Relaxed point defects in MgSc4S8H2 (Imm2)

Each is one defect in a periodic cell, named by the atoms that it adds and removes. Nearby atoms may have rearranged, and its site needn't be the most stable one. Unless it was free, the lattice is the bulk crystal's, which may come from another functional.

S in place of one H atom (H7Mg4S33Sc16, charge -1), loosely relaxed in r2SCAN:
60
Lattice="-7.5303 -7.687 0 -7.5303 7.687 0 -7.5303 0 -10.6093" pbc="T T T"
Sc -18.774 -1.801 -9.362
S -13.003 -3.868 -9.302
S -17.062 -3.809 -9.323
S -20.601 0.016 -9.324
Sc -18.773 1.826 -9.343
S -17.036 3.819 -9.272
S -12.987 3.881 -9.33
S -16.977 0.008 -9.234
S -13.031 0.002 -9.205
S -9.497 -0.012 -9.177
Sc -11.258 1.853 -9.222
Sc -11.273 -1.855 -9.095
H -13.891 -4.236 -8.359
H -16.159 -3.467 -8.384
H -13.905 4.219 -8.4
H -16.172 3.386 -8.323
S -11.294 -5.878 -6.774
Sc -5.701 0.002 -6.787
S -11.256 1.775 -6.664
S -11.299 5.941 -6.744
S -11.29 -1.742 -6.584
Sc -16.859 0.031 -6.581
Sc -9.306 -0.032 -6.608
Sc -13.248 0.056 -6.642
S -15.049 1.822 -6.564
S -7.476 -1.781 -6.53
S -15.028 -1.731 -6.503
S -7.542 1.775 -6.518
Mg -11.321 3.874 -5.422
Mg -11.279 -3.869 -5.346
S -5.82 0.337 -4.242
Sc -15.176 -1.858 -3.982
Sc -7.234 -1.887 -3.988
S -9.139 0.008 -3.984
S -16.844 0.053 -4.043
S -13.388 0.068 -4.007
Sc -15.205 1.993 -4.039
Sc -7.574 2.166 -4.023
S -13.304 -3.716 -3.936
S -9.253 -3.688 -3.946
S -13.259 3.736 -3.928
S -9.388 3.927 -3.885
H -3.625 -0.616 -3.218
H -10.159 -0.226 -3.136
H -12.418 0.225 -3.089
S -4.88 -0.709 -2.685
S -7.569 -5.603 -1.41
Sc -5.591 -3.968 -1.369
Sc -9.438 -3.743 -1.402
S -7.468 -2.083 -1.379
S -7.441 2.072 -1.435
Sc -5.566 3.949 -1.388
S -7.555 5.623 -1.381
S -11.266 -1.981 -1.261
Sc -9.396 3.74 -1.319
S -11.252 2.007 -1.248
S -3.733 2.234 -1.076
S -3.697 -2.273 -0.941
Mg -15.111 0.013 -0.121
Mg -7.467 0.003 -0.101

S in place of one H atom (H7Mg4S33Sc16, charge +2, atomic moments summing to 0.7 μB), loosely relaxed in r2SCAN:
60
Lattice="-7.5303 -7.687 0 -7.5303 7.687 0 -7.5303 0 -10.6093" pbc="T T T"
S -17.098 -3.812 -9.351
Sc -18.825 -1.819 -9.366
S -17.126 3.93 -9.416
S -13.051 -3.8 -9.339
S -20.615 0.03 -9.266
S -17.068 0.039 -9.309
S -13.052 3.891 -9.306
Sc -11.336 -1.798 -9.195
S -13.074 0.017 -9.242
S -9.547 -0.002 -9.237
Sc -18.832 1.871 -9.224
Sc -11.309 1.886 -9.133
H -16.176 4.294 -8.527
H -16.191 -3.453 -8.418
H -13.944 -3.464 -8.383
H -13.903 4.279 -8.334
Sc -16.84 -0.048 -6.76
S -11.266 5.879 -6.757
S -11.282 -5.973 -6.699
S -11.273 -1.801 -6.711
Sc -5.646 -0.079 -6.741
Sc -13.229 -0.032 -6.661
Sc -9.313 -0.045 -6.665
S -15.025 -1.842 -6.626
S -11.257 1.716 -6.63
S -7.478 -1.83 -6.549
S -15.019 1.708 -6.535
S -7.456 1.649 -6.417
Mg -11.33 -3.894 -5.436
Mg -11.323 3.824 -5.414
S -16.697 -0.075 -4.18
Sc -15.047 -2.09 -4.127
Sc -7.592 -2.145 -4.071
Sc -15.087 1.954 -4.054
S -9.374 -3.921 -3.951
S -13.358 -0.067 -4.039
S -9.198 -0.062 -4.024
Sc -7.515 1.976 -3.975
S -13.256 -3.9 -3.913
S -5.753 -0.225 -3.864
S -13.297 3.773 -3.91
S -9.317 3.777 -3.944
H -2.733 -0.093 -3.364
H -12.414 -0.313 -3.108
H -10.13 -0.32 -3.081
S -4.411 -0.227 -2.306
S -7.687 -5.672 -1.45
S -7.607 5.67 -1.477
Sc -5.884 -3.955 -1.358
Sc -9.512 -3.767 -1.395
S -7.592 -2.06 -1.446
S -4.055 -2.038 -1.414
S -7.482 2.064 -1.401
Sc -9.283 3.776 -1.413
Sc -5.644 3.99 -1.354
S -11.323 -1.988 -1.288
S -11.328 2.372 -1.097
S -3.843 2.26 -1.017
Mg -15.09 0 -0.079
Mg -7.535 -0.008 -0.081

Mg in place of one S atom (H8Mg5S31Sc16, charge +2), loosely relaxed in r2SCAN:
60
Lattice="-7.5303 -7.687 0 -7.5303 7.687 0 -7.5303 0 -10.6093" pbc="T T T"
Sc -11.266 1.773 -9.428
S -17.085 -3.881 -9.318
S -13.042 -3.841 -9.332
Sc -11.329 -1.822 -9.348
S -9.485 -0.059 -9.287
S -13.119 -0.018 -9.285
S -17.138 3.845 -9.297
S -12.985 3.778 -9.323
Sc -18.815 -1.865 -9.187
S -17.055 -0.007 -9.151
Sc -18.864 1.804 -9.168
S -20.616 -0.056 -9.126
H -16.165 -4.204 -8.389
H -13.993 -3.474 -8.449
H -13.937 3.435 -8.433
H -16.21 4.264 -8.409
S -11.336 -1.795 -6.768
S -11.266 1.663 -6.827
Sc -9.367 -0.096 -6.726
Sc -13.247 -0.007 -6.719
S -11.377 -5.957 -6.59
S -7.548 -1.847 -6.568
Sc -5.766 -0.081 -6.585
Sc -16.869 0.118 -6.617
S -15.03 1.821 -6.527
S -11.272 5.922 -6.477
S -15.121 -1.674 -6.356
S -7.539 1.679 -6.402
Mg -11.265 3.643 -5.577
Mg -11.318 -3.823 -5.403
H -5.737 -0.637 -4.36
Sc -7.506 -1.994 -4.082
Sc -15.014 2.076 -4.052
S -9.29 -3.806 -3.957
S -9.152 0.04 -4.029
S -13.323 0.063 -4.02
Sc -7.717 2.216 -3.995
S -13.156 3.908 -3.955
S -13.315 -3.816 -3.92
Sc -15.01 -1.914 -3.873
S -16.967 0.041 -3.875
S -9.44 4.011 -3.896
Mg -11.558 6.191 -3.792
H -9.978 -0.22 -2.998
H -12.423 0.21 -3.028
H -10.03 -6.891 -2.885
S -7.502 -5.614 -1.461
S -7.504 -2.033 -1.49
S -7.548 2.068 -1.462
Sc -9.426 -3.834 -1.378
Sc -5.572 3.802 -1.36
Sc -5.626 -3.841 -1.344
S -3.788 -2.014 -1.343
S -3.712 2.049 -1.327
Sc -9.453 3.87 -1.286
S -7.497 5.601 -1.336
S -11.279 -2.129 -1.054
S -11.297 2.156 -1.051
Mg -14.995 0.016 -0.092
Mg -7.596 0.001 -0.116

Mg in place of one S atom (H8Mg5S31Sc16, charge +4), loosely relaxed in r2SCAN:
60
Lattice="-7.5303 -7.687 0 -7.5303 7.687 0 -7.5303 0 -10.6093" pbc="T T T"
H -14.27 -3.62 -9.695
Sc -18.818 1.696 -9.442
Sc -11.391 1.74 -9.436
S -13.051 3.772 -9.406
S -17.193 -3.949 -9.285
Sc -18.863 -1.898 -9.278
Sc -11.306 -1.866 -9.311
S -17.189 3.752 -9.31
S -20.656 -0.081 -9.164
S -17.063 -0.08 -9.192
S -13.128 -0.099 -9.211
S -9.525 -0.051 -9.163
S -13.097 -3.907 -9.072
H -14.107 3.525 -8.606
H -16.308 -4.294 -8.333
H -16.35 3.438 -8.298
S -11.301 -5.784 -6.757
S -11.458 1.83 -6.763
Mg -13.92 -3.972 -6.686
S -11.328 -1.819 -6.674
Sc -13.299 -0.024 -6.672
Sc -5.429 0.125 -6.673
Sc -9.725 0.157 -6.679
S -11.347 5.903 -6.667
Sc -16.918 -0.044 -6.647
S -15.115 -1.851 -6.509
S -7.56 1.518 -6.462
S -15.121 1.684 -6.439
Mg -11.298 3.842 -5.342
Mg -11.076 -3.813 -5.246
S -13.307 -3.934 -4.139
S -9.187 -0.191 -4.129
S -5.851 -0.117 -4.102
S -13.347 -0.074 -4.017
S -16.798 -0.016 -3.994
Sc -15.114 -2.034 -3.912
Sc -15.016 1.937 -3.902
Sc -7.58 1.912 -3.867
S -9.302 3.749 -3.927
S -13.264 3.832 -3.882
S -9.189 -3.842 -3.833
Sc -7.461 -2.08 -3.546
H -10.192 -0.469 -3.27
H -4.816 -0.362 -3.269
H -12.398 -0.106 -3.051
H -2.629 -0.192 -3.004
Sc -5.467 -3.999 -1.353
S -7.503 1.992 -1.392
Sc -5.554 3.766 -1.406
S -7.505 5.518 -1.406
S -7.467 -5.695 -1.332
Sc -9.474 -4.032 -1.28
S -11.248 1.94 -1.27
S -3.784 1.951 -1.3
Sc -9.435 3.757 -1.345
S -11.255 -2.215 -1.158
S -7.478 -2.231 -1.154
S -3.733 -2.185 -1.167
Mg -7.554 7.586 -0.088
Mg -7.564 -0.04 -0.045

Mg in place of one S atom (H8Mg5S31Sc16, charge -2), loosely relaxed in r2SCAN:
60
Lattice="-7.5303 -7.687 0 -7.5303 7.687 0 -7.5303 0 -10.6093" pbc="T T T"
H -15.337 -5.578 -9.37
Sc -18.725 -1.849 -9.276
Sc -11.406 -1.848 -9.281
Sc -18.89 1.917 -9.262
Sc -11.245 1.909 -9.258
S -17.141 3.903 -9.284
S -12.989 3.904 -9.28
S -17.047 -3.813 -9.223
S -13.077 -3.804 -9.223
S -20.597 -0.013 -9.186
S -9.544 -0.019 -9.186
S -17.029 0.075 -9.186
S -13.107 0.074 -9.185
H -14.814 -5.963 -8.941
H -16.147 4.043 -8.376
H -13.977 4.053 -8.367
Mg -15.059 -4.198 -7.555
S -11.322 -5.888 -6.65
S -11.303 -1.735 -6.641
Sc -16.893 0.045 -6.625
Sc -13.241 0.045 -6.624
Sc -9.416 -0.026 -6.625
Sc -5.659 -0.018 -6.621
S -11.278 1.797 -6.648
S -11.299 5.954 -6.641
S -15.066 -1.81 -6.495
S -7.534 -1.71 -6.515
S -15.066 1.803 -6.507
Mg -11.267 -3.817 -5.346
Mg -11.336 3.871 -5.346
Sc -7.535 -1.941 -3.955
S -16.757 0.051 -3.988
S -13.377 0.052 -3.987
S -9.214 0.118 -4.03
S -5.855 0.117 -4.027
Sc -15.067 2.088 -3.977
S -13.263 -3.786 -3.911
S -9.329 -3.775 -3.871
Sc -15.066 -1.952 -3.908
Sc -7.534 2.093 -3.924
S -13.274 3.911 -3.869
S -9.338 3.898 -3.915
H -12.27 0.075 -3.184
H -10.324 0.146 -3.224
H -4.744 0.145 -3.222
H -2.799 0.075 -3.184
S -7.538 -5.588 -1.4
S -7.537 -2.012 -1.37
S -7.536 2.122 -1.381
Sc -9.488 3.903 -1.321
Sc -5.585 3.905 -1.317
S -7.537 5.656 -1.336
Sc -9.478 -3.801 -1.224
Sc -5.596 -3.802 -1.217
S -11.288 -2.019 -1.174
S -3.784 -2.021 -1.18
S -11.289 2.121 -1.162
S -3.784 2.123 -1.159
Mg -7.537 0.049 -0.059
Mg -7.541 -7.632 -0.039

Mg in place of one S atom (H8Mg5S31Sc16, charge -1, atomic moments summing to 0.6 μB), loosely relaxed in r2SCAN:
60
Lattice="-7.5303 -7.687 0 -7.5303 7.687 0 -7.5303 0 -10.6093" pbc="T T T"
H -15.33 -5.578 -9.34
Sc -18.72 -1.85 -9.289
Sc -11.413 -1.85 -9.295
Sc -18.898 1.918 -9.281
Sc -11.238 1.91 -9.28
S -17.145 3.896 -9.299
S -12.986 3.897 -9.295
S -17.04 -3.813 -9.228
S -13.084 -3.805 -9.229
S -20.593 -0.019 -9.193
S -9.548 -0.024 -9.194
S -17.033 0.079 -9.197
S -13.103 0.079 -9.196
H -14.823 -5.971 -8.898
H -16.165 3.971 -8.376
H -13.959 3.975 -8.365
Mg -15.058 -4.167 -7.571
S -11.315 -5.879 -6.669
S -11.308 -1.735 -6.657
S -11.285 1.807 -6.669
S -11.294 5.951 -6.656
Sc -16.903 0.044 -6.649
Sc -13.229 0.044 -6.648
Sc -9.446 -0.015 -6.646
Sc -5.626 -0.011 -6.642
S -15.065 -1.794 -6.498
S -7.534 -1.637 -6.461
S -15.066 1.775 -6.471
Mg -11.262 -3.817 -5.357
Mg -11.342 3.87 -5.355
S -16.764 0.054 -3.994
S -13.369 0.056 -3.993
S -9.213 0.12 -4.039
S -5.856 0.12 -4.035
Sc -15.067 2.093 -3.951
S -13.263 -3.782 -3.925
S -9.325 -3.772 -3.869
Sc -15.066 -1.956 -3.915
Sc -7.535 -1.955 -3.924
Sc -7.534 2.119 -3.94
S -13.279 3.913 -3.866
S -9.338 3.904 -3.93
H -10.24 0.23 -3.163
H -4.828 0.226 -3.16
H -12.361 0.009 -3.092
H -2.71 0.004 -3.093
S -7.538 -5.59 -1.389
S -7.538 -2.008 -1.365
S -7.535 2.122 -1.405
S -7.537 5.659 -1.356
Sc -9.491 3.902 -1.336
Sc -5.583 3.903 -1.331
Sc -9.475 -3.802 -1.224
Sc -5.599 -3.801 -1.216
S -11.295 -2.026 -1.179
S -3.778 -2.027 -1.186
S -11.294 2.123 -1.177
S -3.781 2.124 -1.176
Mg -7.537 0.058 -0.065
Mg -7.541 -7.644 -0.041

Mg in place of one Sc atom (H8Mg5S32Sc15, charge -1), loosely relaxed in r2SCAN:
60
Lattice="-7.5303 -7.687 0 -7.5303 7.687 0 -7.5303 0 -10.6093" pbc="T T T"
S -17.104 -3.842 -9.322
S -13.023 -3.842 -9.326
Sc -18.814 -1.8 -9.277
Sc -11.312 -1.802 -9.283
Sc -18.824 1.836 -9.32
Sc -11.301 1.836 -9.317
S -17.138 3.876 -9.322
S -12.99 3.875 -9.319
S -20.62 0.01 -9.242
S -17.019 0.019 -9.235
S -13.109 0.02 -9.235
S -9.508 0.01 -9.246
H -16.179 -3.993 -8.357
H -13.949 -3.984 -8.36
H -16.206 3.87 -8.351
H -13.923 3.861 -8.349
S -11.306 -5.899 -6.731
S -11.311 -1.752 -6.709
Sc -16.896 0.028 -6.67
Sc -13.229 0.029 -6.673
Sc -9.329 0.007 -6.664
Sc -5.733 0.014 -6.662
S -11.296 1.787 -6.732
S -11.289 5.937 -6.705
S -7.535 -1.793 -6.574
S -15.065 -1.713 -6.489
S -7.534 1.73 -6.452
S -15.065 1.784 -6.51
Mg -11.331 -3.837 -5.416
Mg -11.265 3.848 -5.416
Sc -7.533 -1.986 -4.069
Sc -15.06 -2.056 -4
S -16.762 0.024 -4.021
S -13.369 0.024 -4.021
S -9.238 0.008 -4.029
S -5.832 0.011 -4.026
Sc -15.068 2.049 -4.014
S -13.258 -3.815 -3.917
S -9.336 -3.825 -3.946
Mg -7.537 2.047 -3.904
S -13.265 3.862 -3.948
S -9.339 3.87 -3.92
H -10.209 -0.393 -3.215
H -4.851 -0.39 -3.22
H -12.399 0.097 -3.095
H -2.671 0.101 -3.092
S -7.535 -5.6 -1.42
Sc -9.466 -3.83 -1.38
Sc -5.604 -3.83 -1.382
S -7.533 -2.059 -1.444
S -7.534 2.126 -1.354
Sc -9.46 3.848 -1.396
Sc -5.608 3.852 -1.388
S -7.532 5.638 -1.414
S -11.278 -2.081 -1.164
S -3.79 -2.083 -1.169
S -11.303 2.107 -1.198
S -3.763 2.108 -1.197
Mg -7.529 0.02 -0.157
Mg -15.064 0.014 -0.114

Sc in place of one S atom (H8Mg4S31Sc17, charge +1), loosely relaxed in r2SCAN:
60
Lattice="-7.5303 -7.687 0 -7.5303 7.687 0 -7.5303 0 -10.6093" pbc="T T T"
Sc -11.279 1.743 -9.424
S -17.12 -3.885 -9.332
S -13.038 -3.828 -9.304
Sc -18.808 -1.845 -9.266
Sc -11.331 -1.829 -9.272
S -9.485 -0.067 -9.266
S -13.129 -0.038 -9.267
S -17.142 3.847 -9.276
S -12.965 3.784 -9.339
S -17.046 0.003 -9.157
Sc -18.865 1.807 -9.171
S -20.614 -0.053 -9.116
H -13.965 3.556 -8.458
H -16.145 -4.043 -8.414
H -14.005 -3.507 -8.424
H -16.2 4.253 -8.393
S -11.267 1.612 -6.83
S -11.323 -1.795 -6.718
Sc -9.331 -0.109 -6.687
Sc -13.282 -0.032 -6.663
S -11.37 -5.955 -6.594
S -7.522 -1.862 -6.572
Sc -5.753 -0.083 -6.554
Sc -16.857 0.126 -6.604
S -15.022 1.828 -6.525
S -11.259 5.911 -6.506
S -15.152 -1.711 -6.402
S -7.524 1.69 -6.407
Mg -11.332 3.6 -5.66
Mg -11.318 -3.836 -5.364
H -5.671 -0.688 -4.394
Sc -7.451 -2.03 -4.057
S -9.285 -3.792 -3.962
S -13.344 0.041 -4.002
S -9.086 0.038 -4.016
Sc -15.009 2.059 -4.013
Sc -7.748 2.294 -4.001
S -13.331 -3.775 -3.936
Sc -15.097 -1.89 -3.88
S -16.967 0.123 -3.866
S -13.109 3.884 -3.931
S -9.542 4.045 -3.896
Sc -11.4 5.928 -3.816
H -12.281 0.095 -3.164
H -9.993 -0.21 -3.045
H -10.19 -6.894 -2.909
S -7.5 -2.034 -1.461
S -7.554 2.091 -1.462
S -7.51 -5.603 -1.413
Sc -9.43 -3.821 -1.407
Sc -5.591 3.84 -1.399
Sc -5.649 -3.845 -1.315
S -3.785 -1.981 -1.305
S -3.728 2.063 -1.328
Sc -9.445 3.877 -1.256
S -7.525 5.615 -1.32
S -11.284 -2.09 -1.121
S -11.297 2.15 -1.054
Mg -14.999 0.021 -0.073
Mg -7.588 0.02 -0.119

Sc in place of one S atom (H8Mg4S31Sc17, charge +3), loosely relaxed in r2SCAN:
60
Lattice="-7.5303 -7.687 0 -7.5303 7.687 0 -7.5303 0 -10.6093" pbc="T T T"
S -13.077 0.001 -9.467
S -12.99 -3.817 -9.373
S -20.582 0.005 -9.371
S -17.018 3.837 -9.362
S -12.97 3.804 -9.38
S -17.025 -3.82 -9.331
Sc -18.809 -1.85 -9.237
Sc -11.236 -1.885 -9.237
S -9.486 -0.016 -9.244
Sc -18.803 1.859 -9.214
Sc -11.201 1.878 -9.211
S -17.097 0.002 -9.099
H -16.102 -4.105 -8.395
H -13.908 -3.542 -8.428
H -13.916 3.607 -8.44
H -16.132 4.281 -8.445
Sc -5.73 -0.018 -6.923
S -11.377 -5.961 -6.669
S -11.304 -1.759 -6.739
Sc -13.299 -0.011 -6.682
Sc -9.35 -0.024 -6.692
S -11.295 1.727 -6.724
S -11.379 5.935 -6.679
S -15.055 -1.787 -6.557
S -7.498 -1.779 -6.563
Sc -16.892 -0.014 -6.49
S -7.498 1.732 -6.536
S -15.055 1.753 -6.54
Mg -11.378 -3.852 -5.46
Mg -11.38 3.83 -5.462
Sc -7.654 -2.251 -4.16
S -13.325 -0.014 -4.069
S -9.036 -0.023 -4.059
Sc -7.655 2.208 -4.142
S -13.309 -3.815 -3.962
Sc -15.143 -1.895 -4.045
S -16.819 -0.022 -3.97
Sc -15.154 1.859 -4.029
S -13.307 3.785 -3.96
S -9.412 -3.921 -3.908
S -9.408 3.89 -3.914
H -5.025 0.157 -3.652
H -4.248 0.055 -3.57
H -12.297 -0.054 -3.203
H -9.931 -0.072 -3.051
S -7.305 -1.914 -1.578
S -7.179 1.785 -1.609
S -7.479 -5.59 -1.401
Sc -5.573 -3.905 -1.436
Sc -9.339 -3.847 -1.355
Sc -5.538 3.883 -1.439
Sc -9.454 3.985 -1.372
S -7.469 5.559 -1.406
S -3.741 -1.967 -1.268
Sc -5.145 0.087 -1.345
S -11.179 -2.163 -1.153
S -3.654 2.014 -1.227
S -11.167 2.191 -1.124
Mg -15.08 -0.014 -0.167
Mg -7.915 -0.034 -0.107

Sc in place of one S atom (H8Mg4S31Sc17, charge +5), loosely relaxed in r2SCAN:
60
Lattice="-7.5303 -7.687 0 -7.5303 7.687 0 -7.5303 0 -10.6093" pbc="T T T"
S -17.132 3.892 -9.434
S -13.099 3.914 -9.374
S -17.019 -3.797 -9.321
S -13.209 -3.701 -9.287
S -20.606 0.032 -9.349
S -13.205 -0.001 -9.296
S -9.63 0.057 -9.255
Sc -18.755 1.814 -9.348
Sc -18.84 -1.793 -9.222
Mg -15.175 -1.785 -9.231
S -17.02 -0.016 -9.235
Sc -11.398 1.912 -9.222
Sc -11.305 -1.832 -9.092
H -16.159 4.163 -8.539
H -16.278 -4.488 -8.39
H -13.927 4.285 -8.381
H -13.825 -4.411 -8.295
Sc -5.767 0.019 -6.857
S -7.571 1.885 -6.879
S -11.409 -5.858 -6.772
Sc -17 0.085 -6.68
Sc -9.435 0.062 -6.697
S -11.362 1.838 -6.72
S -11.399 5.992 -6.671
S -15.114 -1.727 -6.643
S -11.351 -1.671 -6.63
Sc -13.307 0.113 -6.601
S -7.6 -1.677 -6.495
S -15.14 1.796 -6.461
Mg -11.316 -3.81 -5.422
Mg -11.392 3.904 -5.403
Sc -7.531 2.28 -4.518
Sc -15.111 -1.921 -4.083
H -4.587 0.423 -4.066
Sc -7.586 -1.983 -4.035
S -16.829 0.074 -4.031
S -13.398 0.065 -4.019
S -9.075 0.236 -4.044
Sc -15.107 2.084 -4.002
S -9.366 -3.761 -3.888
S -13.298 -3.738 -3.905
S -13.328 3.929 -3.88
S -9.354 3.898 -3.941
S -5.912 0.267 -3.822
H -12.336 -0.154 -3.215
H -10.023 0.583 -3.151
H -2.619 -0.208 -3.03
S -7.615 5.629 -1.451
S -7.621 -5.611 -1.39
Sc -9.513 -3.926 -1.387
Sc -5.72 -3.94 -1.355
Sc -9.68 4.131 -1.432
Sc -5.494 4.244 -1.374
S -7.464 -1.92 -1.301
S -11.119 -2.008 -1.163
S -3.951 -1.9 -1.171
Sc -5.607 -0.14 -1.201
S -4.104 2.075 -1.184
S -11.245 2.23 -1.238
Mg -0.079 -0.004 -0.077

Sc in place of one S atom (H8Mg4S31Sc17, charge -1), loosely relaxed in r2SCAN:
60
Lattice="-7.5303 -7.687 0 -7.5303 7.687 0 -7.5303 0 -10.6093" pbc="T T T"
Sc -11.318 -1.952 -9.276
Sc -18.804 -1.946 -9.281
Sc -18.843 1.725 -9.264
Sc -11.276 1.724 -9.264
S -17.133 3.743 -9.273
S -12.986 3.744 -9.274
S -17.074 -4.003 -9.224
S -13.044 -4.005 -9.221
H -15.452 -2.191 -9.168
S -20.63 -0.115 -9.182
S -17.022 -0.093 -9.17
S -13.1 -0.094 -9.169
S -9.491 -0.114 -9.18
H -14.677 -2.14 -9.113
H -13.971 3.896 -8.356
H -16.153 3.887 -8.348
Sc -15.06 -4.015 -7.776
S -11.308 5.828 -6.65
S -11.332 -6.014 -6.649
S -11.283 -1.86 -6.648
Sc -16.942 -0.054 -6.59
Sc -13.176 -0.054 -6.587
Sc -9.36 -0.141 -6.613
Sc -5.697 -0.141 -6.613
S -11.256 1.674 -6.65
S -7.529 -1.878 -6.53
S -15.06 1.64 -6.466
S -15.059 -1.942 -6.402
Mg -11.257 -3.94 -5.343
Mg -11.332 3.749 -5.343
Sc -7.529 -2.087 -3.984
S -16.752 -0.12 -3.958
S -13.365 -0.119 -3.957
S -9.209 -0.046 -4.021
S -5.849 -0.044 -4.022
S -13.254 -3.952 -3.91
S -9.317 -3.938 -3.874
Sc -15.059 1.917 -3.937
Sc -7.531 1.929 -3.914
S -13.27 3.749 -3.872
S -9.335 3.737 -3.911
Sc -15.058 -2.134 -3.815
H -10.307 -0.065 -3.211
H -4.75 -0.058 -3.212
H -12.27 -0.118 -3.141
H -2.783 -0.125 -3.14
S -7.53 -5.701 -1.351
S -7.53 -2.164 -1.391
S -7.529 1.972 -1.369
Sc -9.491 -3.942 -1.281
Sc -5.57 -3.941 -1.278
Sc -9.469 3.743 -1.318
Sc -5.588 3.742 -1.317
S -7.529 5.494 -1.285
S -11.295 -2.162 -1.171
S -3.763 -2.163 -1.167
S -11.281 1.974 -1.155
S -3.778 1.973 -1.154
Mg -7.53 -0.094 -0.086
Mg -7.531 7.606 -0.062

Sc in place of one S atom (H8Mg4S31Sc17, charge +2, atomic moments summing to 0.6 μB), loosely relaxed in r2SCAN:
60
Lattice="-7.5303 -7.687 0 -7.5303 7.687 0 -7.5303 0 -10.6093" pbc="T T T"
S -12.984 -3.814 -9.375
S -20.596 0.001 -9.354
S -13.082 -0.009 -9.447
S -17.041 3.836 -9.353
S -12.979 3.796 -9.376
S -17.054 -3.836 -9.328
Sc -11.243 -1.856 -9.288
S -9.468 -0.015 -9.252
Sc -11.23 1.839 -9.279
Sc -18.815 -1.858 -9.241
Sc -18.808 1.852 -9.226
S -17.102 -0.005 -9.102
H -16.112 -4.027 -8.375
H -13.918 -3.57 -8.426
H -13.93 3.592 -8.436
H -16.124 4.188 -8.421
Sc -5.722 -0.013 -6.897
S -11.29 -1.767 -6.756
S -11.357 -5.957 -6.67
Sc -13.267 -0.006 -6.728
Sc -9.361 -0.014 -6.695
S -11.286 1.746 -6.75
S -11.361 5.94 -6.673
S -15.034 -1.791 -6.568
S -15.031 1.769 -6.561
S -7.494 -1.759 -6.529
Sc -16.859 -0.01 -6.484
S -7.49 1.726 -6.508
Mg -11.356 -3.846 -5.456
Mg -11.355 3.828 -5.459
Sc -7.637 -2.216 -4.121
Sc -15.13 -1.888 -4.055
S -13.307 -0.007 -4.089
Sc -7.632 2.184 -4.101
S -13.294 -3.819 -3.963
S -16.797 -0.013 -3.969
S -9.069 -0.014 -4.045
Sc -15.139 1.869 -4.045
S -13.293 3.798 -3.966
S -9.392 -3.905 -3.92
S -9.382 3.883 -3.924
H -5.088 0.107 -3.645
H -4.309 0.043 -3.516
H -12.278 -0.033 -3.222
H -9.959 -0.057 -3.029
S -7.332 -1.916 -1.537
Sc -5.194 0.045 -1.457
S -7.276 1.862 -1.545
S -7.48 -5.581 -1.415
Sc -5.563 -3.892 -1.434
Sc -9.359 -3.836 -1.36
Sc -9.414 3.907 -1.375
Sc -5.544 3.884 -1.43
S -7.478 5.57 -1.419
S -3.714 -2.017 -1.281
S -3.674 2.046 -1.254
S -11.201 -2.135 -1.156
S -11.192 2.156 -1.136
Mg -15.074 -0.005 -0.182
Mg -7.833 -0.015 -0.032

Sc in place of one S atom (H8Mg4S31Sc17, charge +4, atomic moments summing to 0.6 μB), loosely relaxed in r2SCAN:
60
Lattice="-7.5303 -7.687 0 -7.5303 7.687 0 -7.5303 0 -10.6093" pbc="T T T"
S -17.15 3.929 -9.4
S -13.081 3.918 -9.375
S -17.017 -3.795 -9.303
S -13.201 -3.714 -9.286
S -20.603 0.038 -9.334
S -13.249 0.019 -9.281
S -9.608 0.063 -9.269
Sc -18.754 1.834 -9.339
Sc -18.838 -1.792 -9.214
Mg -15.17 -1.784 -9.238
S -17.022 -0.01 -9.228
Sc -11.413 1.886 -9.24
Sc -11.335 -1.784 -9.149
H -16.151 4.125 -8.518
H -16.273 -4.474 -8.364
H -13.968 4.229 -8.409
H -13.865 -4.391 -8.302
S -7.581 1.882 -6.877
S -11.41 -5.862 -6.758
Sc -5.779 0.014 -6.838
S -11.356 -1.689 -6.652
Sc -16.989 0.09 -6.672
Sc -9.462 0.053 -6.712
S -11.356 1.846 -6.715
S -11.398 5.993 -6.666
S -15.125 -1.73 -6.638
Sc -13.279 0.109 -6.634
S -7.608 -1.679 -6.484
S -15.133 1.801 -6.468
Mg -11.307 -3.805 -5.423
Mg -11.378 3.901 -5.393
Sc -7.537 2.269 -4.517
Sc -15.102 -1.926 -4.08
H -4.593 0.44 -4.12
Sc -7.587 -1.983 -4.013
S -16.827 0.065 -4.025
S -13.396 0.06 -4.035
S -9.085 0.231 -4.043
Sc -15.104 2.079 -4.008
S -9.367 -3.769 -3.883
S -13.297 -3.747 -3.912
S -13.326 3.926 -3.887
S -9.35 3.89 -3.922
S -5.909 0.266 -3.838
H -12.345 -0.114 -3.207
H -10.02 0.587 -3.14
H -2.648 -0.173 -3.036
S -7.604 -5.621 -1.396
Sc -9.485 -3.916 -1.367
Sc -5.709 -3.931 -1.352
Sc -9.687 4.136 -1.402
Sc -5.47 4.222 -1.372
S -7.598 5.614 -1.446
S -7.473 -1.952 -1.302
S -11.116 -2.006 -1.155
S -3.949 -1.9 -1.208
Sc -5.599 -0.114 -1.191
S -4.072 2.074 -1.209
S -11.241 2.213 -1.23
Mg -7.596 7.675 -0.084
